Relaxed crystal structures

Bi3O4Br (P4/mmm), relaxed in r2SCAN+rVV10:
{"group": "P4/mmm", "cell": {"a": 3.93, "c": 9.238}, "sites": [["Bi", "1a", 0, 0, 0], ["Bi", "2h", 0.5, 0.5, 0.2765], ["O", "4i", 0, 0.5, 0.1602], ["Br", "1b", 0, 0, 0.5]]}

BiRhBr (P21/c), relaxed in r2SCAN+rVV10:
{"group": "P2_1/c", "cell": {"a": 7.764, "b": 6.424, "c": 6.756, "beta": 123.4}, "sites": [["Rh", "4e", 0.2926, 0.0042, 0.29], ["Bi", "4e", 0.3825, 0.3912, 0.2228], ["Br", "4e", 0.0926, 0.6578, 0.3698]]}

Bi3O4Br (P2/c), relaxed in r2SCAN+rVV10:
{"group": "P2/c", "cell": {"a": 9.444, "b": 5.698, "c": 5.71, "beta": 91.73}, "sites": [["Bi", "2e", 0, 0.2916, 0.25], ["Bi", "4g", 0.2849, 0.7926, 0.2177], ["O", "4g", 0.1294, 0.4353, 0.5798], ["O", "4g", 0.1789, 0.962, 0.4909], ["Br", "2f", 0.5, 0.2613, 0.25]]}

OsBi4Br2 (C2/m), relaxed in r2SCAN+rVV10:
{"group": "C2/m", "cell": {"a": 15.925, "b": 6.843, "c": 10.54, "beta": 129.16}, "sites": [["Os", "4g", 0, 0.2077, 0], ["Bi", "4i", 0.0865, 0, 0.2861], ["Bi", "4i", 0.173, 0, 0.0637], ["Bi", "4i", 0.3382, 0, 0.7803], ["Bi", "4i", 0.4445, 0, 0.138], ["Br", "4i", 0.1054, 0, 0.7276], ["Br", "4i", 0.3234, 0, 0.4294]]}
